Relaxed structures: Fm-3m Co2FeAl(110) on Pm-3m CuAu3(110)

1 cell of Co2FeAl(110) on 1 of CuAu3(110), with [1-10] along [001]; the film is strained by +0.2% and +0.2% in the plane and −0.2% along its normal. The learned potential PET-MAD placed the film on the substrate, for up to three pairs of terminations. DFT then relaxed up to 6 Å on each side of the interface, with the rest of the substrate held and the rest of the film rigid, and the same atoms of each slab alone.

The interface (6 Al, 15 Au, 12 Co, 5 Cu and 6 Fe atoms), relaxed in r2SCAN+rVV10:
44
Lattice="3.9988 0 0 0 5.6551 0 0 0 38.4" pbc="T T F"
Au 2 1.36 6.932
Au 2.001 4.301 6.936
Cu 0 0.005 8.208
Au 0.001 2.829 8.242
Au 1.999 1.426 9.738
Au 1.999 4.231 9.739
Au 0 0.001 11.12
Cu 3.998 2.83 11.125
Au 1.999 1.414 12.547
Au 1.999 4.241 12.547
Cu 0 0 13.961
Au 0 2.828 13.961
Au 1.999 1.414 15.386
Au 1.999 4.236 15.387
Cu 0 2.825 16.765
Au 0 5.652 16.774
Au 2 1.388 18.236
Au 2 4.261 18.239
Au 0 2.823 19.497
Cu 0 5.651 19.507
Al 1.997 2.822 21.392
Fe 1.997 5.65 21.496
Co 3.996 1.353 21.556
Co 3.996 4.293 21.556
Co 1.997 1.416 23.455
Fe 3.996 2.822 23.488
Co 1.997 4.229 23.455
Al 3.996 5.65 23.543
Co 3.996 1.415 25.489
Al 1.997 2.822 25.477
Co 3.996 4.229 25.489
Fe 1.997 5.65 25.481
Co 1.996 1.409 27.477
Fe 3.996 2.822 27.477
Co 1.996 4.236 27.477
Al 3.996 5.65 27.477
Co 3.996 1.409 29.468
Al 1.996 2.822 29.468
Co 3.996 4.236 29.468
Fe 1.996 5.65 29.468
Co 1.996 1.409 31.459
Fe 3.996 2.822 31.459
Co 1.996 4.236 31.459
Al 3.996 5.65 31.459

The strained slab of Fm-3m Co2FeAl(110) alone (6 Al, 12 Co and 6 Fe atoms), relaxed in r2SCAN+rVV10:
24
Lattice="3.9988 0 0 0 5.6551 0 0 0 23.04" pbc="T T F"
Co 3.995 1.402 6.542
Al 1.996 2.82 6.484
Co 3.995 4.238 6.542
Fe 1.996 5.648 6.616
Co 1.996 1.409 8.523
Fe 3.995 2.82 8.508
Co 1.996 4.232 8.523
Al 3.995 5.648 8.545
Co 3.995 1.411 10.521
Al 1.996 2.82 10.528
Co 3.995 4.23 10.521
Fe 1.996 5.648 10.526
Co 1.996 1.407 12.515
Fe 3.995 2.82 12.515
Co 1.996 4.234 12.515
Al 3.995 5.648 12.515
Co 3.995 1.407 14.506
Al 1.996 2.82 14.506
Co 3.995 4.234 14.506
Fe 1.996 5.648 14.506
Co 1.996 1.407 16.497
Fe 3.995 2.82 16.497
Co 1.996 4.234 16.497
Al 3.995 5.648 16.497

The interface (6 Al, 15 Au, 12 Co, 5 Cu and 6 Fe atoms), relaxed in r2SCAN+rVV10:
44
Lattice="3.9988 0 0 0 5.6551 0 0 0 38.4" pbc="T T F"
Au 0.001 5.654 6.877
Cu 0.001 2.828 7.024
Au 2 1.435 8.051
Au 2 4.219 8.053
Cu 3.994 0.001 9.596
Au 0 2.828 9.633
Au 1.999 1.402 10.972
Au 1.999 4.251 10.973
Au 0 0 12.395
Cu 0 2.828 12.395
Au 1.999 1.414 13.809
Au 1.999 4.241 13.809
Cu 0 0.001 15.225
Au 0.001 2.827 15.223
Au 2.002 1.421 16.634
Au 2.002 4.237 16.633
Au 0.003 0.002 18.015
Cu 0.001 2.815 18.048
Au 1.992 4.2 19.443
Au 2.007 1.425 19.451
Al 0.041 4.221 21.437
Fe 0.042 1.404 21.547
Co 2.045 2.799 21.608
Co 2.045 5.651 21.603
Co 0.045 2.821 23.506
Fe 2.045 4.229 23.544
Co 0.045 5.631 23.501
Al 2.045 1.398 23.575
Fe 0.046 1.399 25.527
Co 2.046 2.817 25.535
Al 0.047 4.228 25.527
Co 2.046 5.638 25.536
Al 2.047 1.4 27.524
Co 0.047 2.814 27.524
Fe 2.047 4.228 27.524
Co 0.047 5.641 27.524
Fe 0.047 1.4 29.515
Co 2.047 2.814 29.515
Al 0.047 4.228 29.515
Co 2.047 5.641 29.515
Al 2.047 1.4 31.506
Co 0.047 2.814 31.506
Fe 2.047 4.228 31.506
Co 0.047 5.641 31.506

The interface (6 Al, 15 Au, 12 Co, 5 Cu and 6 Fe atoms), relaxed in r2SCAN+rVV10:
44
Lattice="3.9988 0 0 0 5.6551 0 0 0 38.4" pbc="T T F"
Au 2.003 4.532 6.525
Au 0.003 2.819 7.62
Cu 0.003 5.654 7.753
Au 2.001 1.325 8.867
Au 1.999 4.126 9.197
Au 0.001 0.047 10.495
Cu 0 2.774 10.487
Au 1.999 1.414 11.911
Au 1.999 4.241 11.911
Cu 0 0 13.325
Au 0 2.828 13.325
Au 1.996 4.346 14.64
Au 1.997 1.509 14.849
Au 3.988 0.027 16.198
Cu 0.002 2.709 16.223
Au 2.01 4.002 17.324
Au 1.937 1.315 17.864
Cu 3.929 0.007 18.866
Au 3.937 2.526 19.613
Au 1.93 4.525 19.906
Co 1.803 2.815 21.818
Al 3.804 1.399 21.879
Fe 3.82 4.287 21.904
Co 1.806 0.079 22.015
Co 3.806 0.016 23.884
Fe 1.806 1.463 23.901
Co 3.805 2.861 23.859
Al 1.807 4.247 23.894
Co 1.806 0.034 25.875
Al 3.805 1.446 25.884
Co 1.806 2.861 25.893
Fe 3.805 4.273 25.883
Co 3.801 0.034 27.877
Fe 1.802 1.448 27.877
Co 3.801 2.861 27.877
Al 1.802 4.275 27.877
Co 1.802 0.034 29.868
Al 3.801 1.448 29.868
Co 1.802 2.861 29.868
Fe 3.801 4.275 29.868
Co 3.801 0.034 31.859
Fe 1.802 1.448 31.859
Co 3.801 2.861 31.859
Al 1.802 4.275 31.859
